Relaxed point defects in TiSn4O10 (P-1)

Each is one defect in a periodic cell, named by the atoms that it adds and removes. Nearby atoms may have rearranged, and its site needn't be the most stable one. Unless it was free, the lattice is the bulk crystal's, which may come from another functional.

One interstitial Ni atom (NiO80Sn32Ti8, charge +3, atomic moments summing to 1 μB), loosely relaxed in r2SCAN:
121
Lattice="9.4578 -5.6792 0.0118 9.4711 5.6783 -0.0092 0.011 2.6029 13.1172" pbc="T T T"
O 8.022 -4.503 0.821
O 3.294 1.131 0.78
O 8.07 1.148 0.823
O 12.717 1.158 0.822
O 3.831 -1.681 0.9
O 8.535 -1.646 0.869
O 8.52 3.997 0.865
O 13.121 -1.682 1.049
O 10.835 -3.012 1.792
O 6.159 -2.944 1.832
O 15.106 -0.177 1.825
O 6.143 2.714 1.78
O 10.808 2.726 1.785
O 10.344 5.482 1.84
O 10.532 -0.334 1.935
O 5.663 -0.162 1.855
Ti 9.173 -1.75 2.606
Ni 11.833 -1.751 2.619
Ti 4.78 -1.741 2.607
Ti 14.494 -1.747 2.621
Sn 2.375 0.948 2.578
Sn 7.099 1.091 2.622
Sn 16.566 1.09 2.623
Ti 9.423 3.92 2.605
Sn 11.827 1.229 2.666
O 3.672 2.511 3.308
O 8.552 -3.314 3.423
O 3.396 -0.561 3.437
O 8.063 -0.538 3.441
O 12.833 -0.495 3.448
O 8.535 2.349 3.383
O 13.325 2.382 3.391
O 8.044 5.112 3.389
O 10.546 -1.828 4.206
O 10.381 3.851 4.331
O 5.693 -1.824 4.366
O 1.487 1.011 4.418
O 6.136 1.026 4.419
O 15.639 0.993 4.43
O 5.673 3.819 4.36
O 10.912 1.037 4.461
Sn 4.68 2.213 5.248
Sn 11.838 5.012 5.231
Sn 9.527 -3.458 5.259
Sn 7.063 -0.615 5.288
Sn 11.824 -0.559 5.34
Sn 9.453 2.235 5.253
Sn 14.237 2.24 5.254
Sn 7.139 5.062 5.253
O 8.534 0.567 6.045
O 8.581 6.258 6.032
O 8.087 -2.24 6.051
O 12.735 -2.248 6.066
O 3.801 0.553 6.051
O 13.308 0.579 6.059
O 8.026 3.416 6.061
O 12.771 3.396 6.059
O 10.415 -3.611 7.089
O 6.156 -0.791 7.096
O 10.852 -0.796 7.09
O 5.649 2.071 7.064
O 10.402 2.055 7.072
O 15.165 2.064 7.071
O 6.167 4.905 7.052
O 10.89 4.888 7.052
Sn 7.12 -2.415 7.91
Sn 11.83 -2.402 7.94
Sn 4.732 0.42 7.912
Sn 9.45 0.431 7.914
Sn 14.22 0.43 7.917
Sn 7.082 3.278 7.9
Sn 11.83 3.277 7.903
Sn 9.479 6.094 7.897
O 3.282 1.607 8.687
O 7.991 1.605 8.673
O 12.742 1.6 8.669
O 17.482 1.599 8.69
O 8.543 -1.228 8.775
O 13.288 -1.23 8.771
O 8.552 4.436 8.756
O 13.277 4.45 8.768
O 10.831 -2.546 9.738
O 6.119 3.129 9.722
O 10.837 3.126 9.709
O 15.57 3.139 9.71
O 10.41 5.893 9.74
O 5.66 0.23 9.763
O 10.383 0.224 9.762
O 15.134 0.218 9.753
Ti 9.454 -1.358 10.495
Sn 2.374 1.493 10.509
Sn 7.124 1.494 10.513
Sn 11.834 1.494 10.491
Sn 16.542 1.507 10.515
Ti 4.774 4.31 10.482
Ti 9.486 4.327 10.477
Ti 14.212 4.344 10.489
O 8.102 -0.138 11.321
O 12.877 -0.107 11.303
O 3.816 2.781 11.266
O 8.563 2.764 11.279
O 13.257 2.765 11.265
O 17.982 2.769 11.272
O 8.12 5.567 11.278
O 12.853 5.562 11.314
O 10.356 -1.473 12.263
O 6.214 1.387 12.344
O 5.674 4.217 12.261
O 10.401 4.232 12.255
O 15.092 4.206 12.265
O 10.944 7.088 12.338
O 10.962 1.37 12.357
O 15.61 1.362 12.365
Sn 11.856 -0.363 13.011
Sn 7.162 5.375 13.048
Sn 7.08 -0.304 13.084
Sn 4.759 2.555 13.095
Sn 9.529 2.577 13.099
Sn 14.14 2.564 13.098
Sn 11.854 5.424 13.097
Sn 9.448 8.227 13.085

One interstitial Ni atom (NiO80Sn32Ti8, charge +4), relaxed in HSE06:
121
Lattice="9.4578 -5.6792 0.0118 9.4711 5.6783 -0.0092 0.011 2.6029 13.1172" pbc="T T T"
O 8.016 -4.499 0.824
O 3.282 1.133 0.784
O 8.083 1.143 0.826
O 12.721 1.16 0.828
O 3.834 -1.679 0.904
O 8.552 -1.624 0.873
O 8.511 3.986 0.865
O 13.023 -1.686 1.149
O 10.834 -3.011 1.799
O 6.174 -2.938 1.837
O 15.091 -0.19 1.815
O 6.124 2.71 1.781
O 10.807 2.704 1.789
O 10.325 5.465 1.832
O 5.667 -0.163 1.856
O 10.639 -0.434 1.982
Ti 9.157 -1.755 2.601
Ni 11.835 -1.758 2.626
Ti 4.786 -1.731 2.604
Ti 14.512 -1.745 2.624
Sn 2.345 0.921 2.563
Sn 7.099 1.09 2.62
Sn 16.567 1.09 2.622
Ti 9.414 3.905 2.604
Sn 11.857 1.249 2.68
O 3.575 2.596 3.271
O 8.567 -3.303 3.432
O 3.395 -0.545 3.435
O 8.084 -0.535 3.438
O 12.834 -0.502 3.448
O 8.531 2.347 3.382
O 13.344 2.393 3.399
O 8.028 5.105 3.385
O 10.644 -1.832 4.117
O 10.376 3.847 4.328
O 5.7 -1.815 4.365
O 1.482 1.004 4.412
O 6.123 1.029 4.413
O 15.646 0.987 4.426
O 5.657 3.801 4.354
O 10.922 1.032 4.457
Sn 11.841 5.01 5.231
Sn 9.518 -3.495 5.265
Sn 7.066 -0.611 5.292
Sn 4.698 2.224 5.294
Sn 9.453 2.236 5.254
Sn 14.254 2.255 5.262
Sn 7.142 5.059 5.256
Sn 11.851 -0.536 5.354
O 8.107 -2.237 6.041
O 8.535 0.571 6.043
O 8.581 6.245 6.041
O 12.741 -2.238 6.068
O 3.803 0.566 6.051
O 13.325 0.594 6.064
O 8.017 3.412 6.058
O 12.776 3.403 6.061
O 10.418 -3.611 7.08
O 6.161 -0.792 7.095
O 10.854 -0.796 7.076
O 5.654 2.066 7.085
O 10.401 2.053 7.069
O 15.177 2.066 7.073
O 6.166 4.899 7.051
O 10.897 4.891 7.054
Sn 7.125 -2.412 7.914
Sn 11.828 -2.397 7.946
Sn 4.726 0.417 7.917
Sn 9.45 0.437 7.915
Sn 14.228 0.437 7.925
Sn 7.092 3.283 7.909
Sn 11.828 3.276 7.904
Sn 9.485 6.099 7.905
O 3.278 1.613 8.689
O 7.991 1.608 8.676
O 12.748 1.609 8.674
O 17.484 1.605 8.691
O 8.548 -1.224 8.772
O 13.287 -1.222 8.776
O 8.562 4.442 8.756
O 13.277 4.451 8.765
O 10.83 -2.546 9.739
O 6.117 3.134 9.723
O 10.843 3.128 9.713
O 15.568 3.141 9.71
O 10.408 5.897 9.742
O 5.649 0.227 9.763
O 10.384 0.22 9.76
O 15.128 0.218 9.758
Ti 9.449 -1.359 10.487
Sn 2.377 1.496 10.513
Sn 7.113 1.489 10.504
Sn 11.839 1.492 10.491
Sn 16.536 1.508 10.513
Ti 4.777 4.306 10.479
Ti 9.495 4.337 10.463
Ti 14.205 4.345 10.474
O 8.103 -0.13 11.324
O 12.871 -0.106 11.324
O 3.82 2.783 11.27
O 8.553 2.772 11.25
O 13.259 2.768 11.274
O 17.974 2.771 11.27
O 8.113 5.569 11.277
O 12.843 5.556 11.314
O 10.337 -1.487 12.263
O 6.221 1.389 12.344
O 5.671 4.212 12.265
O 10.396 4.22 12.255
O 15.095 4.223 12.254
O 10.937 7.077 12.335
O 10.953 1.362 12.354
O 15.587 1.357 12.37
Sn 11.825 -0.385 12.998
Sn 9.503 2.568 13.038
Sn 7.159 5.367 13.039
Sn 7.078 -0.303 13.079
Sn 4.758 2.553 13.094
Sn 14.157 2.612 13.086
Sn 11.847 5.419 13.097
Sn 9.43 8.211 13.075

One interstitial Ni atom (NiO80Sn32Ti8, charge +3, atomic moments summing to 1 μB), relaxed in HSE06:
121
Lattice="9.4578 -5.6792 0.0118 9.4711 5.6783 -0.0092 0.011 2.6029 13.1172" pbc="T T T"
O 8.014 -4.503 0.819
O 3.287 1.132 0.779
O 8.065 1.147 0.82
O 12.718 1.163 0.824
O 3.836 -1.677 0.897
O 8.536 -1.642 0.877
O 8.527 3.996 0.863
O 13.121 -1.682 1.052
O 10.85 -3.006 1.795
O 6.156 -2.947 1.833
O 15.104 -0.191 1.828
O 6.147 2.714 1.781
O 10.816 2.729 1.788
O 10.345 5.48 1.838
O 10.534 -0.34 1.934
O 5.66 -0.166 1.859
Ni 11.833 -1.753 2.617
Ti 14.499 -1.757 2.617
Ti 4.774 -1.743 2.606
Ti 9.166 -1.742 2.609
Sn 2.375 0.945 2.579
Sn 7.1 1.091 2.621
Sn 16.566 1.09 2.623
Ti 9.426 3.92 2.604
Sn 11.825 1.233 2.666
O 3.671 2.515 3.307
O 8.554 -3.303 3.421
O 3.387 -0.563 3.436
O 8.06 -0.54 3.439
O 12.816 -0.502 3.442
O 8.538 2.351 3.38
O 13.324 2.382 3.392
O 8.047 5.116 3.388
O 10.55 -1.831 4.201
O 10.375 3.847 4.335
O 5.686 -1.825 4.367
O 1.485 1.004 4.416
O 6.14 1.023 4.42
O 15.647 0.991 4.43
O 5.672 3.816 4.351
O 10.916 1.034 4.461
Sn 11.837 5.009 5.233
Sn 9.529 -3.461 5.257
Sn 7.061 -0.619 5.29
Sn 11.824 -0.559 5.342
Sn 4.681 2.215 5.25
Sn 9.451 2.233 5.253
Sn 14.236 2.239 5.254
Sn 7.145 5.061 5.252
O 8.533 0.566 6.046
O 8.584 6.258 6.034
O 8.084 -2.243 6.051
O 12.738 -2.244 6.068
O 3.802 0.557 6.051
O 13.306 0.58 6.061
O 8.024 3.415 6.061
O 12.771 3.397 6.062
O 10.414 -3.609 7.087
O 6.158 -0.789 7.098
O 10.861 -0.79 7.093
O 5.645 2.071 7.068
O 10.395 2.056 7.074
O 15.16 2.066 7.073
O 6.172 4.906 7.053
O 10.896 4.891 7.057
Sn 7.117 -2.413 7.914
Sn 11.83 -2.401 7.941
Sn 4.729 0.422 7.914
Sn 9.448 0.433 7.916
Sn 14.221 0.431 7.917
Sn 7.084 3.28 7.903
Sn 11.829 3.277 7.904
Sn 9.48 6.097 7.899
O 3.279 1.611 8.69
O 7.991 1.609 8.678
O 12.743 1.605 8.673
O 17.481 1.604 8.69
O 8.547 -1.228 8.775
O 13.294 -1.23 8.77
O 8.558 4.439 8.757
O 13.281 4.45 8.767
O 10.836 -2.543 9.739
O 6.123 3.133 9.724
O 10.842 3.13 9.711
O 15.573 3.14 9.713
O 10.404 5.896 9.741
O 5.653 0.228 9.764
O 10.377 0.225 9.762
O 15.129 0.219 9.753
Ti 9.454 -1.356 10.494
Sn 2.375 1.494 10.511
Sn 7.123 1.493 10.512
Sn 11.834 1.495 10.491
Sn 16.544 1.508 10.513
Ti 4.776 4.309 10.481
Ti 9.489 4.328 10.475
Ti 14.211 4.343 10.488
O 8.096 -0.14 11.322
O 12.866 -0.115 11.298
O 3.826 2.779 11.266
O 8.569 2.764 11.276
O 13.262 2.763 11.268
O 17.991 2.769 11.271
O 8.115 5.563 11.274
O 12.845 5.557 11.31
O 10.356 -1.473 12.262
O 6.214 1.385 12.341
O 5.672 4.218 12.262
O 10.399 4.229 12.256
O 15.087 4.206 12.263
O 10.942 7.083 12.334
O 10.958 1.365 12.35
O 15.611 1.363 12.362
Sn 11.855 -0.363 13.007
Sn 7.164 5.376 13.043
Sn 7.074 -0.306 13.083
Sn 4.762 2.557 13.096
Sn 9.53 2.577 13.095
Sn 14.139 2.568 13.099
Sn 11.854 5.423 13.096
Sn 9.449 8.228 13.085

One interstitial Ni atom (NiO80Sn32Ti8, charge +2, atomic moments summing to 1.9 μB), loosely relaxed in HSE06:
121
Lattice="9.4578 -5.6792 0.0118 9.4711 5.6783 -0.0092 0.011 2.6029 13.1172" pbc="T T T"
O 8.007 -4.496 0.811
O 3.282 1.14 0.773
O 8.04 1.162 0.809
O 12.718 1.171 0.816
O 3.831 -1.669 0.889
O 8.518 -1.635 0.865
O 8.526 4.006 0.857
O 13.166 -1.672 0.994
O 10.771 -3.078 1.738
O 6.141 -2.943 1.827
O 15.111 -0.18 1.821
O 6.141 2.733 1.791
O 10.818 2.727 1.792
O 10.35 5.462 1.832
O 10.474 -0.282 1.907
O 5.651 -0.158 1.854
Ti 9.196 -1.756 2.592
Ti 4.758 -1.733 2.609
Ni 11.825 -1.746 2.612
Ti 14.456 -1.731 2.629
Sn 2.355 0.979 2.575
Sn 7.093 1.098 2.619
Sn 16.559 1.097 2.619
Ti 9.431 3.921 2.598
Sn 11.833 1.212 2.664
O 3.715 2.475 3.324
O 8.536 -3.301 3.42
O 3.372 -0.549 3.422
O 8.052 -0.546 3.422
O 8.535 2.355 3.378
O 13.308 2.411 3.391
O 8.05 5.125 3.386
O 12.881 -0.42 3.489
O 10.493 -1.824 4.249
O 10.367 3.852 4.336
O 5.674 -1.822 4.366
O 1.473 1.008 4.418
O 6.151 1.019 4.424
O 15.643 0.996 4.432
O 5.678 3.822 4.356
O 10.91 1.039 4.461
Sn 4.678 2.205 5.231
Sn 9.449 2.231 5.248
Sn 14.222 2.235 5.248
Sn 11.831 5.014 5.222
Sn 7.141 5.06 5.247
Sn 9.522 -3.446 5.256
Sn 7.069 -0.628 5.274
Sn 11.836 -0.566 5.316
O 3.799 0.553 6.047
O 8.531 0.565 6.043
O 8.578 6.262 6.031
O 8.066 -2.248 6.055
O 12.741 -2.248 6.063
O 13.293 0.592 6.082
O 8.022 3.416 6.06
O 12.761 3.401 6.058
O 10.404 -3.604 7.089
O 6.158 -0.778 7.089
O 10.872 -0.777 7.086
O 5.638 2.078 7.061
O 10.384 2.068 7.077
O 15.148 2.077 7.074
O 6.173 4.917 7.055
O 10.893 4.898 7.054
Sn 7.105 -2.404 7.912
Sn 11.827 -2.394 7.928
Sn 4.725 0.425 7.907
Sn 9.448 0.432 7.906
Sn 14.214 0.44 7.92
Sn 7.077 3.283 7.901
Sn 11.823 3.283 7.904
Sn 9.473 6.1 7.894
O 3.273 1.615 8.681
O 7.987 1.61 8.671
O 12.733 1.611 8.676
O 17.471 1.607 8.682
O 8.543 -1.226 8.765
O 13.292 -1.228 8.767
O 8.552 4.444 8.755
O 13.278 4.455 8.762
O 10.833 -2.537 9.728
O 6.118 3.141 9.722
O 10.835 3.14 9.712
O 15.57 3.149 9.713
O 10.392 5.905 9.74
O 5.646 0.236 9.76
O 10.367 0.232 9.758
O 15.119 0.229 9.756
Ti 9.452 -1.351 10.493
Sn 2.367 1.499 10.502
Sn 7.118 1.5 10.506
Sn 11.824 1.502 10.492
Sn 16.544 1.512 10.505
Ti 4.757 4.322 10.487
Ti 9.475 4.334 10.483
Ti 14.204 4.35 10.492
O 8.084 -0.138 11.315
O 12.842 -0.119 11.295
O 3.821 2.78 11.258
O 8.565 2.769 11.276
O 13.259 2.769 11.259
O 17.991 2.769 11.265
O 8.101 5.563 11.277
O 12.836 5.562 11.307
O 10.356 -1.473 12.233
O 6.203 1.396 12.334
O 10.942 1.381 12.345
O 15.618 1.381 12.35
O 5.659 4.232 12.257
O 10.39 4.246 12.252
O 15.08 4.215 12.259
O 10.939 7.092 12.329
Sn 11.834 -0.341 13.026
Sn 7.067 -0.291 13.083
Sn 4.752 2.57 13.096
Sn 9.523 2.599 13.111
Sn 14.133 2.563 13.094
Sn 7.143 5.397 13.055
Sn 11.848 5.432 13.1
Sn 9.449 8.243 13.086

One interstitial Ni atom (NiO80Sn32Ti8), loosely relaxed in HSE06:
121
Lattice="9.4578 -5.6792 0.0118 9.4711 5.6783 -0.0092 0.011 2.6029 13.1172" pbc="T T T"
Sn 7.131 -2.839 0.018
Sn 14.214 0.024 0.009
Sn 7.094 2.833 -0.002
O 7.999 -4.515 0.795
O 13.314 -1.678 0.758
O 3.303 1.146 0.77
O 7.996 1.171 0.773
O 12.738 1.199 0.811
O 3.854 -1.663 0.866
O 8.593 -1.658 0.874
O 8.553 4.018 0.866
O 10.858 -3.049 1.739
O 6.132 -2.949 1.823
O 10.366 -0.051 1.836
O 6.109 2.699 1.806
O 10.858 2.803 1.795
O 0.902 -0.165 1.856
O 5.664 -0.176 1.865
O 15.096 -0.179 1.867
Ni 11.814 -1.449 2.147
Ti 14.186 -1.796 2.612
Ti 4.775 -1.729 2.614
Sn 2.401 1.045 2.617
Sn 7.122 1.094 2.626
Sn 16.561 1.092 2.623
Ti 9.45 3.962 2.614
Ti 9.484 -1.738 2.652
Sn 11.814 1.249 2.662
O 8.56 -3.331 3.392
O 3.364 -0.583 3.405
O 8.112 -0.533 3.422
O 12.808 -0.45 3.443
O 3.845 2.274 3.419
O 8.57 2.371 3.367
O 13.314 2.394 3.395
O 8.083 5.128 3.399
O 5.669 -1.84 4.368
O 1.471 0.971 4.441
O 5.644 3.824 4.363
O 10.389 3.831 4.355
O 10.367 -1.862 4.467
O 6.235 0.996 4.464
O 10.92 1.019 4.467
O 15.664 0.997 4.454
Sn 9.462 -3.514 5.248
Sn 7.134 -0.678 5.232
Sn 4.748 2.175 5.245
Sn 9.457 2.201 5.239
Sn 14.221 2.201 5.243
Sn 7.096 4.998 5.213
Sn 11.856 5 5.218
Sn 11.82 -0.663 5.261
O 13.284 0.54 6.048
O 8.556 6.19 6.041
O 8.012 -2.32 6.077
O 12.765 -2.294 6.076
O 3.829 0.519 6.06
O 8.57 0.53 6.06
O 8.021 3.378 6.056
O 12.771 3.378 6.061
O 10.38 -3.632 7.098
O 6.182 -0.785 7.074
O 10.925 -0.771 7.109
O 5.658 2.059 7.093
O 10.386 2.074 7.084
O 15.115 2.058 7.092
O 6.181 4.894 7.063
O 10.918 4.893 7.062
Sn 7.088 -2.413 7.914
Sn 11.83 -2.424 7.906
Sn 4.745 0.398 7.902
Sn 9.48 0.415 7.907
Sn 14.194 0.397 7.895
Sn 7.1 3.27 7.902
Sn 11.836 3.274 7.903
Sn 9.474 6.076 7.889
O 3.279 1.588 8.677
O 8.01 1.596 8.671
O 12.736 1.595 8.674
O 17.471 1.594 8.678
O 13.309 -1.265 8.755
O 8.556 -1.243 8.766
O 8.562 4.435 8.76
O 13.304 4.432 8.765
O 10.852 -2.537 9.72
O 15.126 0.223 9.743
O 6.139 3.134 9.723
O 15.593 3.143 9.726
O 10.86 3.154 9.715
O 10.389 5.914 9.745
O 5.661 0.233 9.756
O 10.377 0.237 9.762
Ti 9.459 -1.353 10.489
Sn 2.378 1.506 10.498
Sn 7.13 1.487 10.498
Sn 11.839 1.52 10.498
Sn 16.574 1.494 10.503
Ti 4.774 4.321 10.48
Ti 14.222 4.342 10.513
Ti 9.483 4.351 10.514
O 12.832 -0.14 11.235
O 8.579 2.763 11.249
O 8.1 -0.141 11.311
O 3.839 2.768 11.258
O 13.301 2.785 11.263
O 18.032 2.758 11.254
O 8.099 5.543 11.304
O 12.84 5.56 11.295
O 10.377 -1.468 12.23
O 5.649 4.254 12.238
O 10.396 4.257 12.238
O 6.24 1.423 12.337
O 10.952 1.389 12.327
O 15.682 1.428 12.335
O 15.126 4.275 12.256
O 10.951 7.099 12.325
Sn 11.873 -0.341 12.998
Sn 4.773 2.582 13.106
Sn 9.481 2.595 13.102
Sn 11.864 5.443 13.102
Sn 9.472 8.259 13.103
